Relaxed structures from a DFT study of an O vacancy holding one H in amorphous Ga-Zn oxide (Ga:Zn = 1:1)

They can include metastable forms and reference structures, such as a clean host or a free molecule. Learned potentials proposed many of the starting structures, and made any amorphous part.

A periodic cell (Ga36HO89Zn36, charge +1), relaxed in r2SCAN:
162
Lattice="12.5286 0 0 0 12.5286 0 0 0 12.5286" pbc="T T T"
Ga 12.41 6.38 0.125
O 8.743 10.254 0.053
O 2.299 2.576 0.262
Zn 8.84 4.173 0.337
H 10.201 8.078 0.263
Ga 2.942 7.205 0.376
O 4.264 0.515 0.514
O 7.376 1.038 0.483
Ga 11.957 3.051 0.522
O 3.405 5.387 0.584
O 10.104 2.882 0.749
O 4.146 8.576 0.737
O 0.338 4.728 0.863
O 12.321 10.185 0.978
O 5.554 3.801 1.078
Ga 6.937 6.518 1.477
Zn 9.154 1.376 1.608
Ga 7.829 9.824 1.571
Ga 0.51 8.558 1.706
Zn 6.31 2.241 1.78
O 8.322 5.304 1.757
O 11.901 7.05 1.764
O 7.95 7.979 1.778
Zn 12.087 12.102 1.815
O 12.445 1.982 1.904
Zn 9.94 7.509 1.854
O 10.151 12.355 2.006
O 6.071 10.331 2.057
Ga 4.313 4.702 2.176
Ga 4.346 9.674 2.188
Zn 1.78 2.353 2.339
O 2.105 7.072 2.275
Ga 1.23 5.423 2.45
O 3.201 11.038 2.429
Zn 4.143 0.178 2.496
O 5.44 6.308 2.547
O 2.572 4.183 2.788
O 5.979 0.723 2.957
O 7.995 2.543 2.953
O 8.53 10.303 3.206
O 3.088 1.47 3.41
Zn 11.281 2.695 3.413
Ga 8.565 4.297 3.358
O 0.807 9.126 3.456
O 0.535 12.205 3.453
O 10.343 4.316 3.617
O 5.164 3.774 3.672
Zn 6.593 11.28 3.697
Ga 9.657 11.815 3.733
O 10.277 7.64 3.764
O 4.056 8.738 3.817
Zn 1.839 10.882 3.801
Ga 5.424 7.502 3.951
O 0.466 5.408 4.125
Zn 2.187 7.86 4.099
Ga 7.039 1.517 4.347
Zn 8.698 8.631 4.324
O 10.598 1.008 4.449
Zn 11.616 9.021 4.4
O 0.409 2.496 4.535
Ga 3.969 2.577 4.525
Zn 11.109 5.96 4.5
O 7.633 5.26 4.637
O 6.798 8.403 4.639
O 8.016 12.44 4.603
Ga 12.447 0.726 4.787
O 10.665 10.652 4.778
Ga 5.879 4.833 4.994
Ga 1.225 4.031 5.124
O 4.772 6.314 5.212
O 5.35 1.699 5.447
O 5.601 11.245 5.405
O 2.976 3.698 5.547
Zn 4.279 9.855 5.571
O 2.486 10.556 5.6
O 7.815 2.446 5.832
Zn 9.547 1.628 6.049
O 2.252 7.522 5.999
O 11.986 8.018 6.069
Zn 4.586 0.077 6.318
Zn 8.611 5.918 6.264
O 8.943 7.945 6.284
O 10.485 5.47 6.356
Zn 10.761 11.341 6.535
Zn 7.418 11.75 6.45
O 0.01 12.456 6.477
O 5.61 4.094 6.62
Zn 6.911 8.222 6.569
Ga 3.853 6.986 6.68
O 2.821 0.495 6.845
O 0.86 4.391 6.906
Ga 6.369 2.401 7.018
O 10.925 2.525 7.043
O 4.795 8.539 7.015
Ga 1.627 11.467 6.968
Ga 0.963 8.233 7.147
O 9.248 12.456 7.104
Ga 11.555 4.228 7.176
Ga 10.521 8.146 7.162
Zn 2.856 4.058 7.429
O 7.044 6.378 7.454
O 7.145 10.001 7.488
O 6.298 0.575 7.629
O 0.629 9.991 7.629
Zn 11.983 1.23 7.911
O 10.322 9.953 7.899
O 3.852 5.727 8.049
Ga 5.779 5.116 8.174
O 3.741 2.631 8.418
Ga 2.484 1.25 8.532
Zn 5.452 9.435 8.591
Ga 8.615 9.976 8.599
O 6.415 3.268 8.799
O 10.969 7.445 8.759
O 1.289 7.502 8.807
O 1.748 11.97 8.872
Zn 9.448 0.363 8.986
O 0.887 2.081 8.973
O 11.645 4.451 9.033
O 4.779 11.226 8.977
Zn 11.985 10.644 9.053
Zn 7.786 6.912 9.297
Ga 6.339 12.222 9.272
O 11.379 12.499 9.35
O 8.954 5.404 9.549
Zn 8.268 3.66 9.569
Ga 10.674 5.883 9.618
Zn 2.506 6.289 9.578
O 8.029 11.49 9.625
Ga 4.939 2.404 9.807
O 8.365 8.645 9.825
O 9.05 1.957 9.871
O 6.113 5.8 9.864
Ga 3.201 11.528 9.887
Ga 0.436 3.6 9.955
Zn 12.429 8.041 10.057
O 3.371 0.89 10.351
O 5.672 8.755 10.389
O 1.847 4.633 10.495
O 6.071 1.056 10.552
Zn 12.464 0.777 10.716
O 11.976 9.783 10.808
Ga 5.287 7.059 10.897
O 4.534 3.699 11.049
O 11.623 6.439 11.083
O 3.49 7.034 11.058
Zn 7.53 9.886 11.123
O 2.805 10.417 11.233
O 12.188 2.634 11.306
Zn 8.011 1.687 11.355
O 7.592 3.695 11.541
Zn 4.523 9.729 11.726
O 5.997 10.997 11.672
Ga 2.893 4.068 11.925
Ga 5.98 4.466 11.915
Zn 0.978 10.523 11.9
O 1.052 0.008 12.096
Ga 2.686 0.911 12.135
Ga 5.882 0.129 12.307
O 6.224 6.281 12.335
Zn 10.624 9.65 12.344
O 1.178 7.795 12.507

A periodic cell (Ga36HO89Zn36, charge +1), relaxed in HSE06:
162
Lattice="12.5286 0 0 0 12.5286 0 0 0 12.5286" pbc="T T T"
Ga 12.416 6.394 0.118
O 8.748 10.234 0.067
O 2.324 2.576 0.234
H 10.194 8.031 0.226
Zn 8.846 4.178 0.331
Ga 2.949 7.206 0.363
O 4.263 0.508 0.496
O 7.369 1.031 0.478
Ga 11.954 3.078 0.53
O 3.409 5.394 0.579
O 10.102 2.878 0.728
O 4.135 8.582 0.738
O 0.354 4.755 0.849
O 12.321 10.138 0.973
O 5.549 3.793 1.077
Ga 6.938 6.519 1.471
Zn 9.17 1.378 1.603
Ga 7.832 9.818 1.585
O 11.888 7.055 1.748
Ga 0.53 8.523 1.719
Zn 6.323 2.235 1.776
O 8.306 5.294 1.753
O 7.954 7.973 1.77
Zn 9.936 7.498 1.855
Zn 12.001 11.88 1.914
O 12.466 2.115 1.956
O 10.123 12.338 2.038
O 6.074 10.316 2.063
Ga 4.328 4.712 2.17
Ga 4.349 9.67 2.188
Zn 1.818 2.382 2.283
O 2.08 7.079 2.278
Ga 1.24 5.414 2.445
O 3.218 11.036 2.444
Zn 4.135 0.19 2.478
O 5.446 6.315 2.542
O 2.598 4.201 2.773
O 5.97 0.726 2.963
O 7.991 2.54 2.956
O 8.511 10.301 3.222
O 3.087 1.488 3.39
Ga 8.549 4.294 3.355
Zn 11.307 2.734 3.454
O 0.806 9.135 3.455
O 0.52 12.199 3.457
O 10.319 4.327 3.614
O 5.169 3.785 3.671
Zn 6.575 11.286 3.697
O 10.284 7.643 3.764
O 4.064 8.732 3.813
Zn 1.85 10.895 3.807
Ga 9.621 11.821 3.765
Ga 5.425 7.495 3.953
O 0.461 5.37 4.109
Zn 2.192 7.876 4.101
Ga 7.029 1.521 4.348
Zn 8.701 8.626 4.328
Zn 11.617 9.019 4.41
O 10.578 1.005 4.461
Ga 3.967 2.59 4.504
Zn 11.108 5.949 4.496
O 0.37 2.483 4.63
O 7.628 5.247 4.642
O 6.805 8.373 4.64
O 7.993 12.442 4.612
Ga 12.419 0.714 4.788
O 10.66 10.657 4.772
Ga 5.877 4.832 4.999
Ga 1.217 4.017 5.137
O 4.774 6.314 5.212
O 5.341 1.714 5.439
O 5.585 11.249 5.406
O 2.973 3.7 5.529
Zn 4.275 9.852 5.576
O 2.49 10.574 5.607
O 7.804 2.439 5.835
O 2.258 7.539 6.002
Zn 9.543 1.632 6.067
O 11.991 8.034 6.084
Zn 4.576 0.095 6.305
Zn 8.621 5.918 6.257
O 8.954 7.941 6.289
O 10.495 5.456 6.355
Zn 10.748 11.34 6.535
Zn 7.4 11.756 6.459
O -0.001 12.447 6.477
O 5.607 4.1 6.625
Zn 6.918 8.215 6.568
Ga 3.856 6.991 6.675
O 2.814 0.502 6.852
O 0.864 4.389 6.912
Ga 6.361 2.406 7.014
O 4.798 8.535 7.016
Ga 1.623 11.476 6.97
O 10.903 2.53 7.084
O 9.237 12.452 7.108
Ga 11.562 4.223 7.183
Ga 0.97 8.245 7.151
Ga 10.525 8.153 7.169
Zn 2.881 4.059 7.41
O 7.06 6.375 7.461
O 7.146 9.996 7.485
O 6.28 0.586 7.63
O 0.638 9.996 7.638
Zn 11.997 1.234 7.904
O 10.315 9.954 7.902
O 3.86 5.735 8.038
Ga 5.787 5.127 8.172
O 3.741 2.634 8.422
Ga 2.488 1.253 8.536
Zn 5.454 9.436 8.593
Ga 8.608 9.979 8.596
O 6.416 3.274 8.79
O 10.961 7.442 8.758
O 1.295 7.507 8.802
O 1.756 11.973 8.864
Zn 9.45 0.362 8.991
O 0.892 2.08 8.986
O 11.662 4.462 9.035
O 4.784 11.222 8.985
Zn 11.985 10.658 9.053
Zn 7.802 6.903 9.309
Ga 6.331 12.229 9.265
O 11.378 12.508 9.348
Zn 8.269 3.66 9.572
O 8.968 5.401 9.583
Ga 10.684 5.882 9.62
Zn 2.512 6.293 9.571
O 8.015 11.491 9.615
Ga 4.947 2.416 9.798
O 8.357 8.654 9.82
O 9.038 1.954 9.87
O 6.117 5.806 9.858
Ga 3.2 11.526 9.879
Ga 0.443 3.604 9.959
Zn 12.428 8.035 10.044
O 3.386 0.885 10.331
O 5.669 8.746 10.389
O 6.065 1.058 10.546
O 1.859 4.632 10.486
Zn 12.464 0.803 10.709
O 11.982 9.778 10.8
Ga 5.292 7.054 10.894
O 4.545 3.702 11.046
O 11.634 6.44 11.078
O 3.499 7.029 11.054
Zn 7.538 9.9 11.127
O 2.81 10.408 11.213
Zn 7.993 1.696 11.35
O 12.197 2.656 11.319
O 7.588 3.696 11.546
Zn 4.522 9.724 11.716
O 5.998 10.994 11.68
Ga 2.905 4.079 11.915
Ga 5.98 4.461 11.925
Zn 0.98 10.532 11.887
O 1.085 0.006 12.034
Ga 2.698 0.912 12.105
Ga 5.88 0.127 12.296
O 6.221 6.274 12.333
Zn 10.617 9.605 12.307
O 1.19 7.791 12.513
